Relaxed structures from a DFT study of these cases:
- aniline adsorbed on 4H-SiC(0001), with one OH on each top Si atom
- the reaction OH* + aniline → NHPh* + H2O on 4H-SiC(0001), with one OH on each top Si atom

They can include metastable forms and reference structures, such as a clean host or a free molecule. Learned potentials proposed many of the starting structures, and made any amorphous part.

A slab (C54H31NO12Si48), relaxed in r2SCAN+rVV10 with the first 36 atoms held:
146
Lattice="10.6518 0 0 -5.3259 9.2248 0 0 0 32.5" pbc="T T F"
H 0 0 6
H 5.326 0 6
H 2.663 1.538 6
H 7.989 1.538 6
H 0 3.075 6
H 5.326 3.075 6
H -2.663 4.613 6
H 2.663 4.613 6
H 0 6.15 6
H 5.326 6.15 6
H -2.663 7.688 6
H 2.663 7.688 6
C 0 0 7.098
C 5.326 0 7.098
C 2.663 1.537 7.098
C 7.989 1.537 7.098
C 0 3.075 7.098
C 5.326 3.075 7.098
C -2.663 4.612 7.098
C 2.663 4.612 7.098
C 0 6.15 7.098
C 5.326 6.15 7.098
C -2.663 7.687 7.098
C 2.663 7.687 7.098
Si 3.551 0 7.729
Si 8.876 0 7.729
Si 0.888 1.537 7.729
Si 6.214 1.537 7.729
Si -1.775 3.075 7.729
Si 3.551 3.075 7.729
Si 0.888 4.612 7.729
Si 6.214 4.612 7.729
Si -1.775 6.15 7.729
Si 3.551 6.15 7.729
Si -4.438 7.687 7.729
Si 0.888 7.687 7.729
C 3.551 0.001 9.618
C 8.877 0.001 9.616
C 0.888 1.537 9.617
C 6.213 1.536 9.617
C -1.775 3.076 9.616
C 3.551 3.076 9.617
C 0.887 4.613 9.617
C 6.214 4.61 9.617
C -1.775 6.151 9.617
C 3.551 6.151 9.615
C -4.437 7.686 9.617
C 0.887 7.687 9.618
Si 2.664 1.539 10.248
Si 7.989 1.539 10.244
Si 0 3.074 10.245
Si 5.325 3.072 10.247
Si -2.662 4.614 10.245
Si 2.663 4.615 10.245
Si -0.001 6.15 10.249
Si 5.327 6.148 10.245
Si -2.662 7.688 10.248
Si 2.663 7.688 10.244
Si -5.326 9.223 10.244
Si -0.001 9.223 10.249
C 2.664 1.541 12.132
C 7.99 1.542 12.125
C 0 3.072 12.128
C 5.325 3.069 12.132
C -2.662 4.616 12.128
C 2.662 4.617 12.127
C -0.002 6.148 12.135
C 5.327 6.145 12.127
C -2.661 7.691 12.133
C 2.664 7.69 12.126
C -0.001 9.22 12.135
C 5.326 9.22 12.126
Si 1.774 0.004 12.764
Si 7.104 0.006 12.76
Si 4.438 1.53 12.773
Si 9.765 1.531 12.76
Si 1.775 3.082 12.761
Si 7.103 3.079 12.762
Si -0.888 4.608 12.765
Si 4.438 4.607 12.761
Si -3.55 6.154 12.764
Si 1.775 6.157 12.764
Si -0.888 7.684 12.778
Si 4.439 7.68 12.759
C 7.113 0.016 14.643
C 4.446 7.67 14.649
C 1.779 0.013 14.654
C 4.441 1.523 14.674
C 9.771 1.523 14.651
C 1.78 3.094 14.652
C 7.109 3.089 14.651
C -0.882 4.599 14.658
C 4.442 4.598 14.652
C -3.545 6.162 14.653
C 1.781 6.168 14.657
C -0.883 7.678 14.681
Si 2.666 1.554 15.264
Si 8.003 1.555 15.261
Si 0.011 3.058 15.258
Si 5.341 3.063 15.261
Si -2.651 4.629 15.265
Si 2.674 4.632 15.259
Si 0.013 6.134 15.274
Si 5.338 6.131 15.261
Si -2.657 7.703 15.277
Si 2.678 7.709 15.257
Si -5.316 9.206 15.259
Si 0.025 9.214 15.286
O 2.69 1.642 16.915
O 8.132 1.637 16.91
O 0.109 2.97 16.911
O 5.502 3.044 16.899
O -2.535 4.698 16.914
O 2.772 4.709 16.913
O 0.12 6.035 16.923
O 5.422 6.069 16.913
O -2.639 7.757 16.925
O 2.766 7.797 16.91
O -5.24 9.12 16.913
O 0.264 9.177 16.904
H 1.877 2.063 17.244
H 7.326 1.964 17.342
H -0.698 2.592 17.3
H 7.295 4.989 17.34
H 1.973 5.098 17.306
H -0.69 5.677 17.32
H 4.623 5.688 17.311
H -3.495 8.058 17.271
H 1.968 8.224 17.272
H 4.597 8.746 17.289
H 4.704 2.883 17.423
H -0.454 9.208 17.586
H 3.126 0.324 18.971
N 4.112 0.27 19.178
H 2.9 2.639 19.435
C 4.695 1.469 19.614
C 3.961 2.657 19.655
H -0.974 8.673 19.712
H 6.642 0.589 19.854
C 6.062 1.505 19.906
C 4.591 3.858 19.957
H 4.008 4.772 19.97
C 6.679 2.707 20.216
C 5.952 3.894 20.234
H 7.742 2.72 20.428
H 6.441 4.833 20.461

A slab (C54H31NO12Si48), relaxed in r2SCAN+rVV10 with the first 36 atoms held:
146
Lattice="10.6518 0 0 -5.3259 9.2248 0 0 0 32.5" pbc="T T F"
H 0 0 6
H 5.326 0 6
H 2.663 1.538 6
H 7.989 1.538 6
H 0 3.075 6
H 5.326 3.075 6
H -2.663 4.613 6
H 2.663 4.613 6
H 0 6.15 6
H 5.326 6.15 6
H -2.663 7.688 6
H 2.663 7.688 6
C 0 0 7.098
C 5.326 0 7.098
C 2.663 1.537 7.098
C 7.989 1.537 7.098
C 0 3.075 7.098
C 5.326 3.075 7.098
C -2.663 4.612 7.098
C 2.663 4.612 7.098
C 0 6.15 7.098
C 5.326 6.15 7.098
C -2.663 7.687 7.098
C 2.663 7.687 7.098
Si 3.551 0 7.729
Si 8.876 0 7.729
Si 0.888 1.537 7.729
Si 6.214 1.537 7.729
Si -1.775 3.075 7.729
Si 3.551 3.075 7.729
Si 0.888 4.612 7.729
Si 6.214 4.612 7.729
Si -1.775 6.15 7.729
Si 3.551 6.15 7.729
Si -4.438 7.687 7.729
Si 0.888 7.687 7.729
C 3.551 0.001 9.617
C 8.877 0.001 9.616
C 0.889 1.536 9.617
C 6.213 1.537 9.618
C -1.775 3.076 9.616
C 3.551 3.076 9.618
C 0.888 4.612 9.617
C 6.213 4.61 9.617
C -1.775 6.151 9.616
C 3.551 6.151 9.617
C -4.438 7.685 9.617
C 0.887 7.687 9.617
Si 5.325 0 10.248
Si 2.664 1.539 10.248
Si 7.989 1.538 10.244
Si 0.001 3.073 10.245
Si 5.325 3.073 10.249
Si -2.662 4.614 10.244
Si 2.664 4.614 10.247
Si 0 6.149 10.245
Si 5.326 6.147 10.247
Si -2.662 7.689 10.245
Si 2.663 7.689 10.245
Si -5.325 9.223 10.245
C 2.665 1.541 12.133
C 7.99 1.54 12.126
C 0.001 3.07 12.127
C 5.325 3.07 12.134
C -2.661 4.616 12.124
C 2.664 4.616 12.132
C 0 6.147 12.128
C 5.326 6.144 12.131
C -2.662 7.691 12.128
C 2.663 7.692 12.128
C -0.001 9.223 12.134
C 5.327 9.22 12.127
Si 1.776 0.004 12.764
Si 7.101 0.007 12.764
Si 4.438 1.534 12.777
Si 9.765 1.531 12.759
Si 1.775 3.08 12.764
Si 7.104 3.081 12.76
Si -0.887 4.606 12.76
Si 4.438 4.605 12.772
Si -3.549 6.154 12.761
Si 1.775 6.157 12.762
Si -0.888 7.682 12.765
Si 4.438 7.682 12.761
C 9.772 1.521 14.65
C 7.112 3.09 14.643
C -3.543 6.163 14.65
C 1.78 0.012 14.654
C 7.107 0.018 14.657
C 4.443 1.527 14.679
C 1.78 3.089 14.654
C -0.881 4.597 14.651
C 4.442 4.597 14.671
C 1.78 6.168 14.653
C -0.882 7.674 14.657
C 4.442 7.673 14.652
Si 2.669 1.553 15.276
Si 8.004 1.559 15.257
Si 0.011 3.056 15.258
Si 5.35 3.063 15.283
Si -2.649 4.629 15.261
Si 2.668 4.63 15.264
Si 0.011 6.132 15.258
Si 5.341 6.137 15.26
Si -2.651 7.703 15.264
Si 2.675 7.707 15.259
Si -5.314 9.206 15.261
Si 0.013 9.208 15.273
O 2.691 1.611 16.924
O 8.091 1.647 16.909
O 0.088 2.972 16.913
O 5.581 3.026 16.903
O -2.522 4.71 16.91
O 2.703 4.716 16.916
O 0.107 6.045 16.912
O 5.5 6.117 16.898
O -2.535 7.773 16.913
O 2.771 7.784 16.913
O -5.232 9.143 16.914
O 0.119 9.11 16.922
H 1.844 1.935 17.27
H 7.294 2.075 17.271
H -0.724 2.594 17.29
H 7.324 5.036 17.342
H 1.892 5.135 17.253
H -0.699 5.665 17.299
H -3.357 8.063 17.339
H 1.972 8.174 17.304
H -0.691 8.748 17.317
H 4.62 8.761 17.308
H 4.703 5.941 17.419
H 4.855 3.04 17.571
H 3.142 3.354 19.093
N 4.142 3.311 19.222
H 2.949 5.684 19.499
C 4.745 4.508 19.627
H 4.434 2.483 19.719
C 4.016 5.699 19.685
H 6.696 3.623 19.805
C 6.121 4.541 19.871
C 4.66 6.899 19.959
H 4.081 7.815 19.986
C 6.752 5.744 20.153
C 6.029 6.932 20.191
H -2.829 5.753 20.324
H -4.123 7.871 20.396

A slab (C54H31NO12Si48), relaxed in r2SCAN+rVV10 with the first 36 atoms held:
146
Lattice="10.6518 0 0 -5.3259 9.2248 0 0 0 32.5" pbc="T T F"
H 0 0 6
H 5.326 0 6
H 2.663 1.538 6
H 7.989 1.538 6
H 0 3.075 6
H 5.326 3.075 6
H -2.663 4.613 6
H 2.663 4.613 6
H 0 6.15 6
H 5.326 6.15 6
H -2.663 7.688 6
H 2.663 7.688 6
C 0 0 7.098
C 5.326 0 7.098
C 2.663 1.537 7.098
C 7.989 1.537 7.098
C 0 3.075 7.098
C 5.326 3.075 7.098
C -2.663 4.612 7.098
C 2.663 4.612 7.098
C 0 6.15 7.098
C 5.326 6.15 7.098
C -2.663 7.687 7.098
C 2.663 7.687 7.098
Si 3.551 0 7.729
Si 8.876 0 7.729
Si 0.888 1.537 7.729
Si 6.214 1.537 7.729
Si -1.775 3.075 7.729
Si 3.551 3.075 7.729
Si 0.888 4.612 7.729
Si 6.214 4.612 7.729
Si -1.775 6.15 7.729
Si 3.551 6.15 7.729
Si -4.438 7.687 7.729
Si 0.888 7.687 7.729
C 3.55 0.001 9.618
C 8.878 0.001 9.617
C 0.888 1.536 9.617
C 6.214 1.537 9.616
C -1.775 3.077 9.617
C 3.55 3.075 9.618
C 0.888 4.611 9.616
C 6.214 4.611 9.617
C -1.776 6.152 9.617
C 3.551 6.151 9.617
C -4.438 7.686 9.618
C 0.888 7.687 9.616
Si 5.326 -0.001 10.244
Si 2.662 1.537 10.249
Si 7.99 1.54 10.245
Si 0.001 3.074 10.245
Si 5.326 3.073 10.245
Si -2.663 4.615 10.247
Si 2.663 4.613 10.245
Si 0.001 6.148 10.244
Si 5.327 6.148 10.247
Si -2.664 7.689 10.249
Si 2.664 7.689 10.245
Si -5.325 9.224 10.248
C 2.662 1.539 12.134
C 7.99 1.543 12.127
C 0.001 3.071 12.128
C 5.326 3.07 12.128
C -2.663 4.618 12.132
C 2.663 4.615 12.128
C 0.002 6.146 12.124
C 5.327 6.146 12.132
C -2.663 7.692 12.134
C 2.664 7.692 12.127
C -5.324 9.221 12.133
C 0.001 9.222 12.126
Si 1.775 0.004 12.777
Si 7.102 0.007 12.759
Si 4.438 1.53 12.764
Si 9.764 1.533 12.764
Si 1.775 3.08 12.764
Si 7.101 3.081 12.762
Si -0.885 4.608 12.761
Si 4.438 4.605 12.761
Si -3.551 6.157 12.772
Si 1.776 6.156 12.759
Si -0.885 7.681 12.76
Si 4.438 7.683 12.764
C 7.108 0.017 14.649
C -0.88 4.599 14.65
C -0.876 7.672 14.642
C 1.78 0.01 14.68
C 4.444 1.52 14.657
C 9.769 1.526 14.654
C 1.781 3.088 14.657
C 7.105 3.089 14.652
C 4.443 4.594 14.652
C -3.547 6.165 14.673
C 1.783 6.165 14.65
C 4.442 7.673 14.654
Si 2.676 1.554 15.274
Si 8.001 1.556 15.261
Si 0.012 3.059 15.264
Si 5.338 3.055 15.259
Si -2.647 4.625 15.261
Si 2.675 4.63 15.257
Si 0.014 6.133 15.26
Si 5.331 6.133 15.264
Si -2.638 7.698 15.284
Si 2.674 7.706 15.258
Si 0.015 9.203 15.257
Si 5.332 9.209 15.276
O 8.081 1.618 16.914
O 2.781 1.653 16.923
O 0.129 2.992 16.913
O 5.434 2.978 16.914
O -2.484 4.644 16.899
O 2.773 4.717 16.911
O 5.358 6.045 16.915
O 0.145 6.054 16.909
O -2.404 7.734 16.903
O 2.75 7.791 16.913
O 0.102 9.117 16.909
O 5.352 9.153 16.924
H 4.545 5.624 17.245
H 1.971 2.014 17.318
H 7.279 1.996 17.307
H 4.634 2.588 17.304
H -0.694 2.708 17.341
H 1.966 5.096 17.299
H -0.66 5.732 17.345
H 1.936 8.165 17.289
H -0.694 8.688 17.272
H 4.498 8.846 17.269
H 7.373 4.812 17.426
H -3.129 7.712 17.574
H 5.783 7.369 19.011
N -3.879 7.436 19.194
H 5.622 5.038 19.443
C -3.266 6.254 19.626
C 6.683 5.047 19.664
H -3.629 8.272 19.7
C -1.898 6.252 19.917
H -1.344 7.184 19.869
H 6.786 2.932 19.967
C 7.345 3.862 19.96
C -1.945 3.86 20.236
C -1.25 5.066 20.222
H -0.187 5.081 20.435
H -1.43 2.933 20.457

A slab (C54H31NO12Si48), relaxed in r2SCAN+rVV10 with the first 36 atoms held:
146
Lattice="10.6518 0 0 -5.3259 9.2248 0 0 0 32.5" pbc="T T F"
H 0 0 6
H 5.326 0 6
H 2.663 1.538 6
H 7.989 1.538 6
H 0 3.075 6
H 5.326 3.075 6
H -2.663 4.613 6
H 2.663 4.613 6
H 0 6.15 6
H 5.326 6.15 6
H -2.663 7.688 6
H 2.663 7.688 6
C 0 0 7.098
C 5.326 0 7.098
C 2.663 1.537 7.098
C 7.989 1.537 7.098
C 0 3.075 7.098
C 5.326 3.075 7.098
C -2.663 4.612 7.098
C 2.663 4.612 7.098
C 0 6.15 7.098
C 5.326 6.15 7.098
C -2.663 7.687 7.098
C 2.663 7.687 7.098
Si 3.551 0 7.729
Si 8.876 0 7.729
Si 0.888 1.537 7.729
Si 6.214 1.537 7.729
Si -1.775 3.075 7.729
Si 3.551 3.075 7.729
Si 0.888 4.612 7.729
Si 6.214 4.612 7.729
Si -1.775 6.15 7.729
Si 3.551 6.15 7.729
Si -4.438 7.687 7.729
Si 0.888 7.687 7.729
C 3.551 0.001 9.616
C 8.876 0.001 9.617
C 0.888 1.536 9.617
C 6.214 1.536 9.617
C -1.775 3.076 9.617
C 3.551 3.076 9.617
C 0.888 4.611 9.617
C 6.214 4.611 9.617
C -1.775 6.151 9.616
C 3.551 6.151 9.617
C -4.438 7.686 9.617
C 0.888 7.686 9.617
Si 2.663 1.539 10.245
Si 7.989 1.539 10.246
Si 0.001 3.073 10.246
Si 5.326 3.073 10.246
Si -2.662 4.614 10.246
Si 2.663 4.614 10.246
Si 0 6.148 10.246
Si 5.326 6.148 10.247
Si -2.663 7.688 10.245
Si 2.663 7.689 10.246
Si 0 9.223 10.246
Si 5.326 9.223 10.246
C 2.664 1.542 12.128
C 7.989 1.542 12.129
C 0 3.07 12.13
C 5.327 3.071 12.13
C -2.662 4.617 12.129
C 2.663 4.616 12.13
C 0 6.145 12.129
C 5.326 6.145 12.131
C -2.662 7.69 12.127
C 2.663 7.691 12.13
C 0.001 9.22 12.128
C 5.326 9.22 12.129
Si 1.777 0.005 12.76
Si 7.101 0.006 12.764
Si 4.439 1.531 12.762
Si 9.765 1.531 12.764
Si 1.775 3.081 12.766
Si 7.102 3.082 12.764
Si -0.887 4.606 12.765
Si 4.438 4.606 12.766
Si -3.55 6.156 12.765
Si 1.775 6.156 12.764
Si -0.888 7.68 12.763
Si 4.438 7.68 12.765
C 1.783 0.015 14.647
C 7.106 0.016 14.656
C 4.445 1.521 14.652
C 9.769 1.52 14.654
C 1.78 3.09 14.661
C 7.108 3.093 14.656
C -0.882 4.596 14.657
C 4.443 4.595 14.66
C -3.544 6.167 14.657
C 1.781 6.165 14.655
C -0.882 7.67 14.656
C 4.442 7.67 14.658
Si 2.677 1.552 15.258
Si 8 1.556 15.261
Si 0.009 3.054 15.268
Si 5.339 3.055 15.262
Si -2.651 4.633 15.267
Si 2.673 4.631 15.269
Si 0.012 6.131 15.262
Si 5.339 6.132 15.267
Si -2.652 7.708 15.268
Si 2.674 7.706 15.268
Si -5.312 9.205 15.26
Si 0.012 9.205 15.263
O 2.804 1.617 16.907
O 8.1 1.629 16.91
O 0.085 2.981 16.918
O 5.432 2.969 16.913
O -2.558 4.713 16.917
O 2.753 4.722 16.922
O 0.11 6.051 16.914
O 5.454 6.058 16.914
O -2.541 7.782 16.916
O 2.758 7.768 16.915
O 0.104 9.128 16.914
O -5.145 9.157 16.892
H 7.31 2.014 17.319
H -0.681 2.526 17.308
H 4.64 2.563 17.298
H 7.3 5.107 17.313
H 1.98 5.179 17.29
H -0.692 5.678 17.314
H 4.646 5.734 17.34
H -3.327 8.16 17.345
H 1.971 8.166 17.319
H -0.695 8.74 17.306
H 1.981 1.877 17.351
H 4.754 8.864 17.426
H 1.233 3.309 19.168
H 2.638 2.45 19.47
C -0.476 1.431 19.745
H -0.977 2.391 19.672
N 1.661 2.56 19.691
H 8.353 0.317 19.794
C 9.435 0.261 19.823
C 0.923 1.388 19.761
C 1.555 0.143 19.884
H 2.639 0.096 19.899
C 4.74 8.249 19.929
H 4.157 7.338 19.984
C -4.521 8.205 19.968
H -4.012 7.251 20.052

A slab (C54H31NO12Si48), relaxed in r2SCAN+rVV10 with the first 36 atoms held:
146
Lattice="10.6518 0 0 -5.3259 9.2248 0 0 0 32.5" pbc="T T F"
H 0 0 6
H 5.326 0 6
H 2.663 1.538 6
H 7.989 1.538 6
H 0 3.075 6
H 5.326 3.075 6
H -2.663 4.613 6
H 2.663 4.613 6
H 0 6.15 6
H 5.326 6.15 6
H -2.663 7.688 6
H 2.663 7.688 6
C 0 0 7.098
C 5.326 0 7.098
C 2.663 1.537 7.098
C 7.989 1.537 7.098
C 0 3.075 7.098
C 5.326 3.075 7.098
C -2.663 4.612 7.098
C 2.663 4.612 7.098
C 0 6.15 7.098
C 5.326 6.15 7.098
C -2.663 7.687 7.098
C 2.663 7.687 7.098
Si 3.551 0 7.729
Si 8.876 0 7.729
Si 0.888 1.537 7.729
Si 6.214 1.537 7.729
Si -1.775 3.075 7.729
Si 3.551 3.075 7.729
Si 0.888 4.612 7.729
Si 6.214 4.612 7.729
Si -1.775 6.15 7.729
Si 3.551 6.15 7.729
Si -4.438 7.687 7.729
Si 0.888 7.687 7.729
C 3.551 0.001 9.617
C 8.876 0.001 9.617
C 0.888 1.536 9.617
C 6.214 1.536 9.617
C -1.775 3.076 9.617
C 3.551 3.076 9.617
C 0.888 4.611 9.617
C 6.214 4.611 9.617
C -1.775 6.15 9.617
C 3.551 6.151 9.617
C -4.438 7.686 9.616
C 0.888 7.686 9.617
Si 2.663 1.539 10.246
Si 7.988 1.539 10.246
Si 0 3.074 10.246
Si 5.326 3.073 10.247
Si -2.663 4.613 10.247
Si 2.663 4.614 10.246
Si 0 6.148 10.247
Si 5.326 6.148 10.246
Si -2.663 7.689 10.246
Si 2.663 7.689 10.246
Si 0 9.223 10.246
Si 5.326 9.222 10.245
C 2.663 1.542 12.129
C 7.989 1.542 12.13
C 0 3.072 12.128
C 5.326 3.071 12.13
C -2.663 4.616 12.131
C 2.663 4.617 12.129
C 0 6.145 12.131
C 5.326 6.146 12.129
C -2.663 7.691 12.128
C 2.663 7.691 12.13
C 0 9.22 12.129
C 5.326 9.219 12.127
Si 1.775 0.006 12.762
Si 7.101 0.005 12.764
Si 4.438 1.531 12.764
Si 9.766 1.531 12.76
Si 1.775 3.081 12.764
Si 7.101 3.081 12.767
Si -0.888 4.605 12.767
Si 4.438 4.606 12.764
Si -3.551 6.156 12.764
Si 1.775 6.156 12.765
Si -0.888 7.681 12.763
Si 4.438 7.681 12.765
C 9.772 1.521 14.645
C 1.78 0.015 14.653
C 7.105 0.015 14.655
C 4.443 1.521 14.654
C 1.781 3.092 14.657
C 7.105 3.09 14.663
C -0.883 4.595 14.663
C 4.443 4.597 14.654
C -3.545 6.166 14.655
C 1.78 6.166 14.657
C -0.883 7.671 14.655
C 4.443 7.671 14.658
Si 2.675 1.555 15.262
Si 8.004 1.552 15.256
Si 0.012 3.052 15.264
Si 5.335 3.056 15.271
Si -2.653 4.63 15.269
Si 2.675 4.632 15.265
Si 0.013 6.133 15.263
Si 5.338 6.131 15.263
Si -2.651 7.706 15.263
Si 2.674 7.707 15.272
Si -5.314 9.207 15.265
Si 0.011 9.207 15.263
O 2.773 1.63 16.913
O 8.187 1.59 16.889
O 0.098 2.961 16.916
O 5.411 2.991 16.916
O -2.582 4.728 16.925
O 2.769 4.712 16.916
O 5.453 6.048 16.913
O 0.107 6.059 16.916
O -2.552 7.783 16.913
O 2.787 7.764 16.916
O -5.186 9.147 16.912
O 0.113 9.14 16.909
H 1.963 1.984 17.313
H -0.69 2.532 17.294
H 4.614 2.607 17.314
H 1.986 5.126 17.312
H 7.247 5.106 17.282
H -0.715 5.731 17.311
H 4.651 5.692 17.326
H -3.353 8.154 17.316
H -0.684 8.78 17.327
H 7.423 1.805 17.446
H 2.032 8.173 17.367
H 4.645 8.895 17.365
H -1.738 4.285 19.176
H -0.289 3.523 19.469
H 6.77 3.262 19.65
N -1.261 3.59 19.731
H 5.571 1.116 19.777
C 6.653 1.124 19.828
C 7.325 2.336 19.757
C 8.725 2.375 19.802
C 9.426 1.172 19.944
H -0.141 1.188 19.98
H 1.499 8.209 20.014
C 2.028 9.153 19.955
C 3.418 9.191 20.018
H 3.979 8.268 20.12

A slab (C54H31NO12Si48), relaxed in r2SCAN+rVV10 with the first 36 atoms held:
146
Lattice="10.6518 0 0 -5.3259 9.2248 0 0 0 32.5" pbc="T T F"
H 0 0 6
H 5.326 0 6
H 2.663 1.538 6
H 7.989 1.538 6
H 0 3.075 6
H 5.326 3.075 6
H -2.663 4.613 6
H 2.663 4.613 6
H 0 6.15 6
H 5.326 6.15 6
H -2.663 7.688 6
H 2.663 7.688 6
C 0 0 7.098
C 5.326 0 7.098
C 2.663 1.537 7.098
C 7.989 1.537 7.098
C 0 3.075 7.098
C 5.326 3.075 7.098
C -2.663 4.612 7.098
C 2.663 4.612 7.098
C 0 6.15 7.098
C 5.326 6.15 7.098
C -2.663 7.687 7.098
C 2.663 7.687 7.098
Si 3.551 0 7.729
Si 8.876 0 7.729
Si 0.888 1.537 7.729
Si 6.214 1.537 7.729
Si -1.775 3.075 7.729
Si 3.551 3.075 7.729
Si 0.888 4.612 7.729
Si 6.214 4.612 7.729
Si -1.775 6.15 7.729
Si 3.551 6.15 7.729
Si -4.438 7.687 7.729
Si 0.888 7.687 7.729
C 3.551 0.002 9.616
C 8.876 0 9.618
C 0.888 1.536 9.617
C 6.214 1.536 9.616
C -1.775 3.076 9.617
C 3.55 3.077 9.617
C 0.888 4.611 9.617
C 6.214 4.611 9.616
C -1.774 6.151 9.617
C 3.551 6.151 9.617
C -4.438 7.686 9.616
C 0.888 7.686 9.618
Si 2.663 1.539 10.246
Si 7.989 1.539 10.246
Si 0.001 3.073 10.247
Si 5.326 3.073 10.245
Si -2.662 4.614 10.245
Si 2.663 4.615 10.247
Si 0.001 6.148 10.248
Si 5.326 6.149 10.245
Si -2.663 7.689 10.245
Si 2.663 7.687 10.249
Si 0.001 9.224 10.245
Si 5.326 9.223 10.246
C 2.663 1.542 12.129
C 7.989 1.541 12.128
C 0.002 3.07 12.131
C 5.326 3.07 12.126
C -2.662 4.616 12.127
C 2.663 4.618 12.131
C 0.001 6.145 12.132
C 5.327 6.147 12.127
C -2.663 7.693 12.127
C 2.662 7.689 12.134
C 0.001 9.221 12.128
C 5.326 9.219 12.13
Si 1.775 0.007 12.763
Si 7.102 0.005 12.764
Si 4.438 1.531 12.763
Si 9.764 1.53 12.764
Si 1.779 3.083 12.767
Si 7.101 3.08 12.76
Si -0.888 4.605 12.764
Si 4.44 4.606 12.76
Si -3.549 6.157 12.76
Si 1.775 6.154 12.776
Si -0.888 7.683 12.761
Si 4.438 7.68 12.766
C 4.448 4.596 14.644
C -0.884 7.674 14.649
C 1.78 0.018 14.654
C 7.107 0.015 14.656
C 4.443 1.521 14.656
C 9.769 1.519 14.656
C 1.785 3.094 14.658
C 7.107 3.09 14.651
C -0.884 4.594 14.655
C -3.542 6.168 14.651
C 1.777 6.163 14.678
C 4.443 7.669 14.661
Si 2.674 1.557 15.268
Si 8 1.557 15.264
Si 0.015 3.054 15.26
Si 5.338 3.057 15.258
Si -2.653 4.63 15.257
Si 2.684 4.629 15.284
Si 0 6.133 15.272
Si 5.342 6.127 15.259
Si -2.651 7.708 15.261
Si 2.674 7.706 15.273
Si -5.314 9.206 15.264
Si 0.011 9.205 15.26
O 2.777 1.619 16.919
O 8.084 1.629 16.913
O 0.154 2.982 16.897
O 5.443 2.97 16.909
O -2.571 4.707 16.911
O 2.907 4.672 16.909
O 5.434 6.031 16.91
O 0.003 6.083 16.92
O -2.568 7.787 16.913
O 2.756 7.803 16.926
O -5.203 9.128 16.914
O 0.105 9.119 16.913
H 1.979 1.981 17.339
H 7.289 2.028 17.304
H 4.63 2.613 17.302
H 7.279 5.1 17.294
H -0.789 5.633 17.259
H 4.646 5.584 17.267
H -3.362 8.194 17.297
H 1.968 8.237 17.291
H -0.694 8.727 17.301
H 4.641 8.789 17.33
H -0.621 2.66 17.38
H 2.224 4.957 17.559
H 1.092 6.159 19.241
N 1.629 5.306 19.307
H -1.023 5.143 19.539
C -0.504 4.203 19.695
C 0.89 4.171 19.663
H 2.634 2.928 19.843
H 2.489 5.435 19.82
C -1.224 3.034 19.898
C 1.55 2.959 19.88
H 8.344 3.072 19.896
C -0.569 1.823 20.09
C 0.823 1.797 20.092
H 1.348 0.861 20.239
H 9.517 0.912 20.238

A slab (C48H24O12Si48), relaxed in r2SCAN+rVV10 with the first 36 atoms held:
132
Lattice="10.6518 0 0 -5.3259 9.2248 0 0 0 32.5" pbc="T T F"
H 0 0 6
H 5.326 0 6
H 2.663 1.538 6
H 7.989 1.538 6
H 0 3.075 6
H 5.326 3.075 6
H -2.663 4.613 6
H 2.663 4.613 6
H 0 6.15 6
H 5.326 6.15 6
H -2.663 7.688 6
H 2.663 7.688 6
C 0 0 7.098
C 5.326 0 7.098
C 2.663 1.537 7.098
C 7.989 1.537 7.098
C 0 3.075 7.098
C 5.326 3.075 7.098
C -2.663 4.612 7.098
C 2.663 4.612 7.098
C 0 6.15 7.098
C 5.326 6.15 7.098
C -2.663 7.687 7.098
C 2.663 7.687 7.098
Si 3.551 0 7.729
Si 8.876 0 7.729
Si 0.888 1.537 7.729
Si 6.214 1.537 7.729
Si -1.775 3.075 7.729
Si 3.551 3.075 7.729
Si 0.888 4.612 7.729
Si 6.214 4.612 7.729
Si -1.775 6.15 7.729
Si 3.551 6.15 7.729
Si -4.438 7.687 7.729
Si 0.888 7.687 7.729
C 3.551 0 9.618
C 8.877 0 9.616
C 0.89 1.537 9.617
C 6.213 1.536 9.618
C -1.776 3.075 9.616
C 3.551 3.075 9.617
C 0.887 4.613 9.616
C 6.213 4.611 9.617
C -1.774 6.151 9.617
C 3.55 6.151 9.616
C -4.437 7.687 9.616
C 0.887 7.688 9.618
Si 0.002 -0.001 10.244
Si 2.665 1.538 10.248
Si 7.989 1.537 10.245
Si 0 3.074 10.244
Si 5.326 3.072 10.247
Si -2.663 4.613 10.245
Si 2.663 4.613 10.244
Si 5.326 6.149 10.244
Si 0.001 6.151 10.247
Si -2.662 7.687 10.248
Si 2.662 7.688 10.245
Si 5.324 0 10.251
C 5.322 -0.001 12.14
C 2.666 1.539 12.134
C 7.989 1.538 12.126
C -0.001 3.073 12.125
C 5.327 3.071 12.132
C -2.662 4.616 12.126
C 2.663 4.613 12.125
C 5.326 6.148 12.124
C 0.002 6.15 12.131
C -2.661 7.688 12.133
C 2.662 7.69 12.128
C -5.324 9.223 12.126
Si 1.777 0.002 12.764
Si 7.1 0.003 12.765
Si 4.439 1.538 12.781
Si 9.764 1.534 12.759
Si 1.773 3.076 12.76
Si 7.105 3.078 12.761
Si -0.887 4.612 12.761
Si 4.439 4.609 12.759
Si 1.779 6.15 12.765
Si 7.099 6.151 12.763
Si -0.887 7.683 12.774
Si 4.438 7.685 12.757
C 9.767 1.528 14.65
C 1.772 3.079 14.646
C 7.11 3.081 14.648
C -0.884 4.61 14.647
C 4.44 4.606 14.642
C 4.441 7.684 14.645
C 1.781 0.006 14.656
C 7.103 0.008 14.656
C 4.442 1.536 14.693
C -3.553 6.155 14.656
C 1.785 6.155 14.659
C -0.886 7.678 14.675
Si 2.661 1.548 15.276
Si 7.999 1.547 15.257
Si 0.002 3.07 15.258
Si 5.338 3.08 15.275
Si -2.659 4.617 15.262
Si 2.666 4.612 15.257
Si 0.009 6.14 15.277
Si 5.325 6.143 15.259
Si -2.661 7.69 15.268
Si 2.676 7.698 15.257
Si -5.316 9.216 15.252
Si 0.013 9.213 15.284
O 2.683 1.603 16.926
O 8.118 1.587 16.907
O 0.064 3.042 16.909
O 5.375 3.065 16.925
O 7.942 4.578 16.911
O 2.629 4.657 16.91
O 5.361 6.115 16.911
O 0.003 6.163 16.922
O -2.599 7.692 16.922
O 2.816 7.739 16.907
O -5.196 9.181 16.906
O 0.166 9.159 16.926
H 1.798 1.565 17.317
H -0.784 2.792 17.309
H 2.861 3.808 17.316
H 5.794 3.858 17.292
H -2.465 5.417 17.327
H 0.526 5.451 17.32
H 4.486 6.201 17.316
H -3.438 7.963 17.325
H 4.614 8.984 17.344
H 7.282 1.775 17.356
H 1.985 7.964 17.353
H -0.641 8.911 17.398
